Relaxed structures from a DFT study of these cases:
- an O vacancy with added 2 H near the interface of amorphous HfO2 on amorphous In3GaZn2O8
- an O vacancy near the interface of amorphous HfO2 on amorphous In3GaZn2O8

They can include metastable forms and reference structures, such as a clean host or a free molecule. Learned potentials proposed many of the starting structures, and made any amorphous part.

A periodic cell (Ga10H2Hf40In30O159Zn20, charge +4), relaxed in r2SCAN:
261
Lattice="11 0 0 0 11 0 0 0 26.6804" pbc="T T T"
O 7.92 0.938 0.036
In 1.734 9.257 0.296
O 4.394 5.734 0.354
O 5.083 0.017 0.552
O 3.482 8.254 0.741
Ga 0.855 4.086 0.751
O 10.515 5.39 0.928
In 9.653 1.834 0.967
Zn 5.014 1.895 1.078
O 0.402 7.79 1.16
O 7.01 5.327 1.44
Zn 6.933 7.423 1.476
O 7.453 9.61 1.497
O 8.867 7.339 1.646
In 9.67 9.38 1.812
O 0.573 2.626 1.927
O 1.948 5.041 2.012
In 4.825 9.499 1.97
O 0.732 10.203 1.955
Zn 7.204 0.445 2.108
In 1.864 0.958 2.052
In 3.664 6.495 2.116
In 8.884 5.24 2.349
O 3.551 2.174 2.416
Zn 5.916 4.124 2.428
Ga 0.744 6.451 2.428
O 9.216 0.387 2.476
O 6.389 2.266 2.529
O 9.113 3.179 2.786
O 5.388 7.611 2.772
O 3.143 10.417 3.001
Zn 3.019 3.796 3.326
O 2.133 7.314 3.331
O 4.602 5.008 3.491
O 5.83 10.723 3.472
O 10.518 5.878 3.676
Zn 4.315 0.896 3.786
In 1.575 9.225 3.776
O 10.293 9.086 3.922
Zn 7.71 2.381 3.975
In 10.978 3.425 3.956
O 0.683 1.301 4.227
O 7.893 5.601 4.265
In 9.949 0.132 4.512
In 5.781 6.561 4.647
In 9.242 7.369 4.649
O 1.85 3.878 4.855
O 7.279 8.064 4.886
O 8.018 0.697 4.973
In 6.641 9.934 5.255
O 3.553 1.419 5.425
O 7.07 3.062 5.725
O 9.819 3.711 5.654
O 3.906 6.908 5.759
O 1.874 9.165 5.839
Ga 8.107 4.621 5.861
In 1.57 1.345 6.152
In 2.637 5.288 6.179
O 4.74 9.738 6.318
O 6.28 5.442 6.36
O 10.733 0.067 6.493
O 9.897 7.894 6.544
Ga 3.411 8.454 6.612
Ga 4.251 0.448 6.837
Zn 5.491 3.577 6.811
In 7.616 1.359 7.026
Zn 0.289 9.168 6.95
O 7.437 10.289 7.139
O 5.532 1.62 7.42
O 3.82 4.2 7.467
O 8.754 5.278 7.522
O 1.058 5.614 7.453
In 10.636 4.051 7.613
O 2.703 0.416 7.805
O 0.864 2.346 7.888
Ga 9.087 7.073 7.928
O 9.089 2.339 8.078
Zn 6.337 6.103 8.126
O 2.995 8.106 8.44
In 10.389 0.59 8.505
O 6.282 4.042 8.741
O 7.491 7.571 8.716
O 0.553 9.739 8.85
Zn 1.362 6.728 9.007
In 6.985 9.672 9.045
Zn 2.139 2.054 9.316
O 10.346 7.057 9.276
Zn 5.414 1.356 9.449
In 2.639 9.996 9.415
O 7.217 0.892 9.475
In 8.117 3.652 9.487
In 4.317 4.47 9.537
O 4.834 10.429 9.577
O 9.088 9.989 9.654
O 10.138 4.37 9.751
O 5.338 6.386 9.785
O 3.989 2.472 9.889
O 2.67 5.668 10.19
Ga 10.511 8.811 10.249
O 10.45 1.197 10.455
In 3.746 7.415 10.611
O 2.271 0.566 10.706
O 1.223 7.848 10.745
Ga 9.775 5.988 10.835
In 8.505 0.537 11.075
O 1.659 3.059 11.141
O 7.964 5.278 11.116
In 6.972 7.107 11.133
O 6.518 9.119 11.093
O 8.431 2.687 11.377
In 10.6 3.078 11.426
O 9.123 7.708 11.362
Ga 5.048 10.185 11.548
O 3.406 9.187 11.578
Zn 0.742 0.42 11.843
In 3.501 1.971 11.943
O 10.85 9.718 12.038
O 5.398 0.975 12.133
O 4.054 4.098 12.139
In 2.041 4.868 12.066
O 10.791 5.224 12.226
O 5.135 6.902 12.452
Zn 7.555 3.813 12.559
In 1.402 8.407 12.767
O 8.088 10.757 12.938
O 10.731 1.647 13.05
In 9.139 8.874 13.138
Ga 4.891 5.264 13.253
O 2.222 6.506 13.441
O 2.439 0.982 13.522
O 5.14 9.993 13.61
H 7.658 2.21 13.7
O 6.461 4.502 13.841
O 10.688 7.642 13.914
O 7.57 7.728 13.852
Zn 5.719 8.169 13.882
O 1.232 3.952 13.978
Zn 9.141 1.431 14.137
Hf 6.388 0.525 14.203
Hf 0.152 5.74 14.303
Zn 3.343 10.439 14.332
Hf 1.082 2.084 14.663
O 2.25 8.818 14.705
O 5.156 1.997 15.043
O 4.223 5.324 15.006
O 9.424 5.311 15.207
O 8.114 0.355 15.389
Zn 7.923 6.65 15.359
Hf 3.085 7.021 15.386
O 10.252 2.439 15.502
O 0.424 10.962 15.533
O 4.869 8.016 15.641
Hf 5.723 3.943 15.772
H 10.552 0.093 15.946
O 1.328 6.074 15.976
O 2.374 2.368 16.202
O 5.853 10.823 16.161
O 3.107 10.754 16.292
O 7.412 2.809 16.37
O 6.8 5.477 16.461
Hf 9.195 3.785 16.556
Hf 4.346 1.237 16.85
Hf 1.481 9.691 16.794
O 7.677 7.942 16.971
Hf 5.832 8.96 17.165
Hf 7.789 0.894 17.291
O 4.576 3.431 17.333
O 2.574 7.881 17.344
O 10.818 8.214 17.392
O 0.15 4.173 17.55
O 9.533 10.72 17.657
Hf 2.039 3.323 17.898
Hf 0.886 6.541 17.936
O 9.238 2.155 18.205
O 8.738 4.835 18.181
O 5.944 1.299 18.305
Hf 9.058 8.809 18.317
Hf 7.078 6.076 18.388
O 5.375 7.431 18.449
O 4.538 9.917 18.518
O 7.256 10.051 18.473
O 1.323 10.656 18.519
O 3.357 1.866 18.672
O 2.271 5.156 18.8
O 0.881 2.159 19.091
Hf 10.492 0.589 19.264
O 6.031 4.79 19.334
Hf 5.239 3.005 19.47
Hf 10.121 3.725 19.459
O 8.385 7.242 19.507
Hf 3.732 8.176 19.482
O 10.752 5.881 19.575
O 1.568 7.68 19.731
O 10.072 9.484 19.967
Hf 5.94 10.746 20.028
Hf 2.526 0.682 20.129
O 6.83 2.4 20.507
O 4.53 1.04 20.738
O 9.838 1.975 20.703
O 8.731 4.52 20.707
O 3.682 6.581 20.734
Hf 1.595 5.741 20.763
O 2.735 9.715 20.764
O 5.11 9.065 20.922
O 0.643 0.197 21.025
O 0.529 3.98 21.066
O 4.312 3.699 21.168
Hf 9.329 6.362 21.174
Hf 0.723 9.084 21.222
O 7.387 10.646 21.355
O 2.311 1.929 21.744
O 0.159 6.984 21.907
Hf 7.535 3.451 21.98
Hf 0.321 2.126 22.129
O 8.06 7.621 22.111
Hf 4.463 5.489 22.289
O 6.47 5.181 22.395
O 2.308 5.626 22.625
Hf 3.932 9.141 22.64
Hf 4.171 2.149 22.682
Hf 8.228 9.536 22.678
O 1.99 8.571 22.848
O 10.245 9.414 22.798
O 4.225 0.038 23.139
O 8.918 5.374 23.087
O 6.23 2.347 23.259
O 8.933 2.601 23.285
O 4.847 7.376 23.302
O 4.081 4.035 23.663
O 0.622 0.667 23.752
O 0.472 3.246 23.837
Hf 7.302 6.577 23.816
Hf 1.385 6.885 23.887
O 7.297 8.641 24.282
O 8.629 10.916 24.291
O 3.236 1.83 24.586
Hf 9.762 4.194 24.557
Hf 7.533 1.708 24.7
Hf 10.529 10.243 24.718
O 10.962 5.903 24.934
O 3.778 9.194 24.876
O 6.154 0.184 24.952
O 5.786 5.788 25.001
O 2.836 6.308 25.106
Hf 4.145 0.117 25.292
Hf 1.206 1.884 25.302
O 0.609 8.498 25.267
O 8.083 3.492 25.521
O 8.427 6.251 25.515
Hf 3.888 4.309 25.63
Hf 4.524 7.376 25.609
Hf 7.313 9.863 26.061
O 10.859 0.553 26.232
O 10.629 3.116 26.212
O 9.313 9.132 26.24
O 2.199 3.502 26.312
Zn 6.805 4.7 26.309
O 5.339 3.147 26.365
Hf 10.054 7.097 26.37
O 2.403 0.304 26.54
O 6.071 8.292 26.591

A periodic cell (Ga10H2Hf40In30O159Zn20, charge +2), relaxed in r2SCAN:
261
Lattice="11 0 0 0 11 0 0 0 26.6804" pbc="T T T"
O 4.39 5.73 0.347
In 1.746 9.254 0.302
O 5.095 10.994 0.527
Ga 0.85 4.08 0.749
O 3.498 8.252 0.735
O 10.515 5.38 0.915
In 9.64 1.831 0.966
Zn 5.072 1.865 1.087
O 0.435 7.767 1.137
O 7.013 5.294 1.433
Zn 6.928 7.394 1.448
O 7.45 9.649 1.487
O 8.877 7.335 1.599
In 9.639 9.383 1.817
O 0.577 2.616 1.913
O 0.719 10.19 1.94
O 1.954 5.035 2
In 4.861 9.497 1.975
In 1.859 0.947 2.052
In 3.671 6.489 2.117
Zn 7.239 0.412 2.281
In 8.888 5.252 2.34
O 3.559 2.159 2.397
Ga 0.753 6.447 2.421
O 9.251 0.399 2.486
O 6.403 2.257 2.538
Zn 5.932 4.111 2.462
O 9.127 3.186 2.767
O 5.394 7.598 2.761
O 3.137 10.399 2.968
Zn 3.029 3.78 3.314
O 2.14 7.312 3.323
O 4.599 5.006 3.484
O 5.803 10.696 3.53
O 10.528 5.888 3.668
Zn 4.297 0.884 3.783
In 1.574 9.22 3.769
O 10.297 9.077 3.918
Zn 7.742 2.418 3.985
In 10.976 3.422 3.956
O 0.682 1.299 4.229
O 7.905 5.611 4.241
In 9.955 0.123 4.522
In 5.786 6.575 4.645
In 9.25 7.362 4.664
O 1.851 3.876 4.831
O 7.295 8.085 4.841
O 8.021 0.689 4.954
In 6.644 9.928 5.3
O 3.512 1.382 5.413
O 9.81 3.724 5.639
O 7.068 3.077 5.7
O 3.888 6.903 5.742
O 1.869 9.159 5.834
Ga 8.077 4.644 5.864
In 1.552 1.35 6.168
In 2.616 5.282 6.177
O 6.311 5.497 6.337
O 4.742 9.71 6.347
O 10.735 0.065 6.501
O 9.875 7.918 6.559
Ga 3.401 8.436 6.615
Ga 4.235 0.431 6.821
Zn 5.465 3.57 6.809
In 7.602 1.384 7.001
Zn 0.293 9.165 6.962
O 7.486 10.298 7.154
O 5.533 1.568 7.38
O 1.018 5.627 7.416
O 3.782 4.194 7.457
O 8.762 5.293 7.517
In 10.617 4.054 7.606
O 2.699 0.414 7.813
O 0.856 2.351 7.9
Ga 9.079 7.081 7.947
O 9.089 2.342 8.057
Zn 6.327 6.115 8.108
O 2.974 8.098 8.434
In 10.352 0.577 8.513
O 6.284 4.062 8.721
O 7.483 7.589 8.744
O 0.548 9.741 8.856
Zn 1.359 6.711 8.986
In 6.988 9.715 9.06
Zn 2.135 2.057 9.326
O 10.341 7.059 9.29
Zn 5.378 1.337 9.397
In 2.635 9.994 9.417
O 7.22 0.934 9.503
In 8.094 3.598 9.495
In 4.305 4.476 9.491
O 4.828 10.401 9.592
O 9.091 9.989 9.673
O 10.116 4.362 9.755
O 5.297 6.409 9.758
O 3.987 2.49 9.902
O 2.658 5.647 10.189
Ga 10.516 8.805 10.26
O 10.437 1.205 10.457
In 3.701 7.417 10.609
O 2.276 0.562 10.714
Ga 9.757 5.981 10.827
O 1.253 7.856 10.752
In 8.489 0.546 11.088
O 7.941 5.288 11.091
In 6.958 7.12 11.051
O 6.539 9.139 11.119
O 1.649 3.05 11.16
O 8.435 2.702 11.409
In 10.59 3.081 11.429
O 9.118 7.7 11.377
O 3.419 9.183 11.618
Ga 5.052 10.191 11.556
Zn 0.731 0.427 11.832
In 3.513 1.968 11.943
O 10.84 9.72 12.048
In 2.041 4.863 12.067
O 5.394 0.97 12.174
O 4.038 4.09 12.185
O 10.782 5.231 12.23
O 5.151 6.895 12.446
Zn 7.548 3.862 12.551
In 1.403 8.42 12.765
O 8.085 10.759 12.953
O 10.732 1.65 13.057
In 9.134 8.876 13.135
Ga 4.891 5.27 13.261
O 2.221 6.508 13.449
O 2.448 0.986 13.536
O 5.151 9.983 13.636
H 7.62 2.193 13.734
O 6.459 4.509 13.859
O 10.693 7.647 13.924
O 7.583 7.769 13.923
Zn 5.726 8.159 13.869
O 1.229 3.957 13.988
Zn 9.114 1.458 14.125
Hf 6.402 0.517 14.204
Hf 0.151 5.746 14.296
Zn 3.354 10.437 14.323
Hf 1.077 2.083 14.652
O 2.247 8.822 14.718
O 4.221 5.325 15.021
O 5.157 1.994 15.066
O 9.429 5.308 15.213
O 8.126 0.338 15.409
Zn 7.931 6.641 15.373
Hf 3.084 7.019 15.385
O 10.252 2.436 15.509
O 0.427 10.961 15.537
O 4.869 8.009 15.647
Hf 5.722 3.936 15.773
H 10.544 0.091 15.926
O 1.327 6.075 15.979
O 2.368 2.362 16.205
O 5.859 10.825 16.184
O 3.113 10.75 16.296
O 7.41 2.808 16.391
O 6.8 5.472 16.47
Hf 9.197 3.776 16.555
Hf 1.486 9.691 16.786
Hf 4.35 1.233 16.853
O 7.675 7.933 16.994
Hf 5.833 8.955 17.161
Hf 7.788 0.886 17.288
O 4.566 3.437 17.341
O 2.574 7.879 17.351
O 10.817 8.212 17.397
O 0.158 4.176 17.555
O 9.534 10.716 17.667
Hf 2.049 3.323 17.895
Hf 0.888 6.539 17.936
O 9.25 2.154 18.205
O 8.745 4.837 18.18
O 5.941 1.298 18.316
Hf 9.059 8.808 18.324
Hf 7.084 6.075 18.39
O 5.375 7.43 18.455
O 4.539 9.912 18.519
O 7.258 10.047 18.482
O 1.326 10.655 18.518
O 3.359 1.866 18.677
O 2.276 5.16 18.802
O 0.889 2.16 19.091
Hf 10.499 0.592 19.26
O 6.029 4.794 19.333
Hf 5.241 3.007 19.472
Hf 10.126 3.725 19.456
O 8.389 7.24 19.514
Hf 3.731 8.176 19.481
O 10.756 5.882 19.576
O 1.57 7.681 19.735
O 10.072 9.482 19.973
Hf 5.939 10.744 20.027
Hf 2.526 0.687 20.134
O 6.838 2.415 20.503
O 4.534 1.044 20.739
O 9.843 1.974 20.696
O 8.733 4.521 20.699
O 3.686 6.582 20.736
Hf 1.597 5.742 20.765
O 2.737 9.718 20.762
O 5.112 9.063 20.921
O 0.644 0.197 21.025
O 0.529 3.982 21.066
O 4.31 3.703 21.167
Hf 9.333 6.359 21.18
Hf 0.724 9.085 21.224
O 7.383 10.646 21.356
O 2.309 1.932 21.745
O 0.163 6.982 21.906
Hf 7.539 3.462 21.984
Hf 0.314 2.127 22.135
O 8.064 7.619 22.11
Hf 4.465 5.493 22.297
O 6.471 5.189 22.392
O 2.308 5.628 22.624
Hf 3.935 9.141 22.642
Hf 4.176 2.152 22.683
Hf 8.235 9.535 22.678
O 1.996 8.57 22.843
O 10.255 9.403 22.795
O 4.222 0.04 23.131
O 8.919 5.373 23.076
O 6.231 2.35 23.239
O 8.958 2.604 23.261
O 4.853 7.378 23.298
O 0.623 0.671 23.745
O 4.083 4.036 23.662
O 0.482 3.252 23.834
Hf 7.304 6.588 23.826
Hf 1.386 6.888 23.895
O 7.308 8.65 24.278
O 8.648 10.923 24.254
O 3.239 1.831 24.58
Hf 9.766 4.203 24.554
Hf 7.554 1.698 24.684
Hf 10.531 10.243 24.721
O 6.16 0.191 24.933
O 10.963 5.906 24.93
O 3.783 9.195 24.867
O 5.786 5.785 24.998
O 2.836 6.309 25.099
Hf 4.151 0.118 25.29
Hf 1.206 1.88 25.302
O 0.617 8.503 25.261
O 8.066 3.513 25.465
O 8.436 6.253 25.5
Hf 3.887 4.304 25.633
Hf 4.529 7.378 25.617
Hf 7.306 9.892 26.098
O 10.869 0.55 26.224
O 10.617 3.109 26.2
O 9.313 9.143 26.227
O 2.19 3.505 26.299
Zn 6.788 4.674 26.312
O 5.326 3.133 26.361
Hf 10.051 7.108 26.38
O 2.407 0.303 26.527
O 7.952 0.966 26.646
O 6.077 8.284 26.571

A periodic cell (Ga10H2Hf40In30O159Zn20, charge +2), relaxed in r2SCAN:
261
Lattice="11 0 0 0 11 0 0 0 26.6804" pbc="T T T"
In 1.729 9.248 0.301
O 4.362 5.717 0.353
O 5.084 10.973 0.521
Ga 0.84 4.074 0.75
O 3.478 8.242 0.745
O 10.51 5.381 0.923
In 9.624 1.826 0.963
Zn 5.073 1.848 1.076
O 0.407 7.773 1.146
O 6.993 5.28 1.444
Zn 6.912 7.378 1.448
O 7.43 9.638 1.499
O 8.86 7.329 1.616
In 9.631 9.376 1.816
O 0.57 2.609 1.914
O 0.714 10.191 1.942
O 1.94 5.025 2.01
In 4.858 9.485 1.983
In 1.857 0.945 2.054
In 3.66 6.478 2.13
Zn 7.231 0.391 2.308
In 8.877 5.246 2.337
O 3.563 2.15 2.397
Ga 0.737 6.44 2.419
O 9.246 0.392 2.485
O 6.395 2.237 2.532
Zn 5.919 4.092 2.473
O 9.125 3.181 2.756
O 5.386 7.586 2.777
O 3.138 10.395 2.967
Zn 3.02 3.768 3.314
O 2.123 7.306 3.322
O 4.589 4.992 3.492
O 5.798 10.676 3.557
O 10.522 5.87 3.678
Zn 4.295 0.875 3.788
In 1.572 9.217 3.761
O 10.293 9.069 3.912
Zn 7.753 2.403 3.959
In 10.973 3.412 3.96
O 0.703 1.285 4.225
O 7.897 5.61 4.23
In 9.974 0.117 4.516
In 5.779 6.557 4.66
In 9.251 7.355 4.669
O 1.852 3.841 4.843
O 8.028 0.663 4.938
O 7.291 8.062 4.901
In 6.655 9.915 5.33
O 3.524 1.377 5.429
O 9.789 3.649 5.641
O 7.056 3.067 5.658
O 3.873 6.874 5.74
Ga 8.081 4.631 5.836
O 1.891 9.173 5.824
In 1.562 1.365 6.179
In 2.614 5.24 6.198
O 6.306 5.456 6.34
O 4.756 9.698 6.362
O 10.739 0.087 6.503
O 9.899 7.973 6.541
Ga 3.412 8.421 6.598
Ga 4.247 0.421 6.829
Zn 5.48 3.558 6.808
In 7.63 1.411 6.941
Zn 0.321 9.203 6.952
O 7.493 10.338 7.197
O 5.566 1.547 7.388
O 8.799 5.351 7.425
O 1.008 5.561 7.43
O 3.795 4.153 7.468
In 10.552 4.017 7.649
O 2.723 0.4 7.838
O 0.85 2.332 7.922
Ga 9.127 7.101 7.915
O 9.07 2.319 8.075
Zn 6.455 6.037 8.126
O 2.986 8.086 8.417
In 10.345 0.593 8.529
O 7.533 7.585 8.744
O 6.349 4.039 8.751
O 0.541 9.758 8.855
Zn 1.401 6.683 8.959
In 7.039 9.71 9.092
O 10.398 7.033 9.258
Zn 5.396 1.298 9.377
Zn 2.127 2.049 9.355
In 2.647 9.956 9.422
In 4.354 4.45 9.487
O 4.909 10.368 9.608
O 7.26 1.082 9.663
In 8.011 3.325 9.71
O 5.331 6.4 9.73
O 9.095 10.017 9.712
O 10.024 4.254 9.781
O 4.006 2.457 9.895
O 2.692 5.622 10.166
Ga 10.532 8.787 10.234
O 10.436 1.224 10.484
In 3.728 7.387 10.595
O 2.322 0.511 10.737
O 1.336 7.911 10.704
Ga 9.782 5.918 10.752
In 6.973 7.078 11.015
O 7.974 5.265 11.133
In 8.539 0.53 11.214
O 1.647 2.99 11.178
O 6.634 9.127 11.169
O 9.144 7.657 11.3
In 10.594 3.063 11.563
O 3.503 9.139 11.633
Ga 5.11 10.137 11.565
O 8.457 2.648 11.695
Zn 0.736 0.377 11.77
In 3.576 1.945 11.924
In 2.069 4.833 12.045
O 10.832 9.672 12.04
O 10.934 5.297 12.107
O 5.446 0.901 12.239
O 4.047 4.057 12.155
O 5.21 6.812 12.436
Zn 8.041 4.204 12.822
In 1.378 8.335 12.753
O 10.807 1.492 13.121
In 9.115 8.75 13.066
O 8.176 10.719 13.082
Ga 4.982 5.169 13.231
O 2.204 6.455 13.473
O 2.639 1 13.577
H 9.387 4.274 13.724
O 5.192 9.888 13.68
O 6.453 4.253 13.83
O 1.185 3.866 13.936
O 10.675 7.56 13.886
O 7.593 7.667 13.921
Zn 5.728 8.041 13.898
Hf 6.333 0.459 14.218
Hf 0.112 5.646 14.298
Zn 3.384 10.342 14.35
Zn 9.698 0.55 14.489
Hf 1.219 1.961 14.624
H 9.884 3.003 14.555
O 2.2 8.795 14.698
O 4.29 5.335 14.993
O 5.164 1.969 15.075
O 0.406 0.057 15.421
O 8.046 0.483 15.408
O 10.181 2.603 15.4
Hf 3.053 6.982 15.384
Zn 8.065 6.747 15.475
O 9.638 5.615 15.691
O 4.833 7.991 15.652
Hf 5.73 3.918 15.762
O 1.36 5.969 15.977
O 2.366 2.388 16.229
O 5.805 10.796 16.17
O 3.055 10.755 16.288
O 7.378 2.804 16.419
O 6.975 5.374 16.462
Hf 9.054 3.929 16.681
Hf 1.319 9.783 16.662
Hf 4.301 1.233 16.861
O 7.596 7.944 17.016
Hf 5.754 8.964 17.175
Hf 7.751 0.92 17.328
O 4.579 3.428 17.339
O 2.492 7.87 17.331
O 10.737 8.228 17.362
O 0.07 4.139 17.603
O 9.448 10.703 17.686
Hf 1.969 3.34 17.914
Hf 0.818 6.557 17.884
O 9.237 2.153 18.179
O 5.898 1.286 18.317
Hf 8.998 8.81 18.345
O 8.627 4.77 18.369
Hf 6.991 6.097 18.402
O 5.29 7.411 18.435
O 4.466 9.917 18.516
O 7.186 10.031 18.497
O 1.253 10.68 18.462
O 3.317 1.888 18.674
O 2.213 5.168 18.792
O 0.859 2.152 19.121
Hf 10.466 0.57 19.242
O 5.941 4.826 19.355
Hf 3.62 8.176 19.441
Hf 5.193 3.009 19.463
Hf 10.099 3.698 19.515
O 8.31 7.22 19.519
O 10.704 5.881 19.575
O 1.494 7.687 19.72
O 10.02 9.465 19.98
Hf 5.885 10.717 20.041
Hf 2.483 0.681 20.11
O 6.808 2.444 20.482
O 4.494 1.046 20.727
O 9.812 1.942 20.701
Hf 1.542 5.751 20.75
O 3.618 6.598 20.722
O 2.685 9.708 20.738
O 8.76 4.492 20.817
O 5.058 9.049 20.907
O 0.608 0.177 21.01
O 0.52 3.967 21.076
O 4.264 3.695 21.163
Hf 9.285 6.365 21.195
Hf 0.68 9.076 21.23
O 7.329 10.653 21.369
O 2.274 1.905 21.739
O 0.115 6.981 21.912
Hf 7.47 3.459 21.999
Hf 0.288 2.103 22.137
O 8.013 7.632 22.113
Hf 4.417 5.493 22.274
O 6.429 5.195 22.395
O 2.268 5.632 22.614
Hf 3.9 9.123 22.63
Hf 4.136 2.142 22.677
Hf 8.192 9.545 22.689
O 1.959 8.563 22.837
O 10.214 9.404 22.8
O 4.192 0.022 23.122
O 8.883 5.42 23.128
O 6.185 2.337 23.247
O 8.909 2.612 23.267
O 4.819 7.369 23.294
O 0.596 0.66 23.745
O 4.046 4.038 23.651
O 0.45 3.237 23.83
Hf 7.264 6.599 23.84
Hf 1.354 6.88 23.899
O 7.272 8.66 24.288
O 8.62 10.933 24.26
Hf 9.74 4.193 24.549
O 3.211 1.82 24.57
Hf 7.519 1.701 24.698
Hf 10.498 10.238 24.727
O 6.132 0.186 24.932
O 10.929 5.901 24.937
O 3.75 9.184 24.868
O 5.75 5.777 25.006
O 2.806 6.304 25.101
Hf 4.126 0.106 25.281
Hf 1.185 1.875 25.303
O 0.589 8.5 25.263
O 8.049 3.514 25.482
O 8.382 6.283 25.54
Hf 3.877 4.295 25.627
Hf 4.495 7.371 25.628
Hf 7.272 9.893 26.112
O 10.848 0.547 26.226
O 10.602 3.11 26.203
O 9.285 9.146 26.235
O 5.315 3.113 26.342
O 2.176 3.499 26.294
Zn 6.773 4.684 26.317
Hf 10.022 7.105 26.383
O 2.39 0.299 26.525
O 6.05 8.274 26.582
O 7.927 0.962 26.651
